Relaxed surfaces of UTh2La2O10 (R-3m)

Miller indices refer to the conventional cell with roughly a = 4.0 Å, c = 48.1 Å. A slab's termination, or an adsorbate's site, needn't be the most stable one. Unless it was free, the lattice is the bulk crystal's, which may come from another functional.

A (01-15) slab (8 La, 40 O, 8 Th and 4 U atoms), relaxed in r2SCAN:
60
Lattice="3.9601 0 0 1.9801 17.0229 0 0 0 27.145" pbc="T T F"
O 3.96 15.384 7.915
O 3.96 2.289 7.969
O 1.98 5.719 7.977
O 3.96 9.059 7.999
O 1.98 12.94 8.023
La 1.98 1.231 8.634
Th 3.96 4.552 8.76
Th 1.98 7.922 8.779
La 3.96 11.265 8.766
U 1.98 14.7 8.806
O 1.98 16.556 9.367
O 1.98 3.447 9.56
O 3.96 6.802 9.59
O 1.98 10.328 9.59
O 3.96 13.744 9.756
O 1.98 1.04 11.037
O 3.96 4.52 11.123
O 1.98 7.913 11.124
O 1.98 14.444 11.089
O 3.96 11.669 11.323
Th 1.98 3.352 11.931
La 1.98 17.005 11.905
Th 3.96 6.783 11.987
La 1.98 10.161 12.005
U 3.96 13.553 11.966
O 3.96 15.425 12.594
O 3.96 2.247 12.736
O 1.98 5.634 12.766
O 3.96 9.079 12.834
O 1.98 12.68 12.874
O 3.96 13.305 14.271
O 1.98 16.906 14.311
O 1.98 3.328 14.379
O 3.96 6.715 14.409
O 1.98 10.559 14.551
La 3.96 15.824 15.14
Th 3.96 2.178 15.158
Th 1.98 5.61 15.214
La 3.96 8.98 15.24
U 1.98 12.432 15.179
O 1.98 14.316 15.822
O 1.98 1.048 16.021
O 3.96 4.442 16.022
O 1.98 7.922 16.108
O 3.96 11.54 16.056
O 1.98 12.241 17.389
O 3.96 2.16 17.555
O 1.98 5.515 17.585
O 3.96 15.657 17.555
O 3.96 9.429 17.778
U 3.96 11.285 18.339
Th 1.98 1.04 18.365
Th 3.96 4.41 18.385
La 1.98 14.72 18.379
La 1.98 7.731 18.511
O 3.96 13.045 19.122
O 1.98 16.926 19.146
O 1.98 3.243 19.168
O 3.96 6.673 19.176
O 1.98 10.6 19.23

A (0001) slab (2 La, 10 O, 2 Th and 1 U atoms), relaxed in r2SCAN with the first 5 atoms held:
15
Lattice="3.9601 0 0 -1.9801 3.4296 0 0 0 29.9652" pbc="T T F"
O 0 0 12.602
O 0 2.286 14.311
La 0 0 15.006
O 1.98 1.143 16.274
O 0 0 17.722
O 0 0 7.87
Th 1.98 1.143 8.626
O 0 2.286 9.451
O 1.98 1.143 10.993
Th 0 2.286 11.822
U 1.98 1.143 18.228
O 0 2.286 18.767
O 1.98 1.143 20.165
La 0 2.286 21.419
O 0 0 22.03
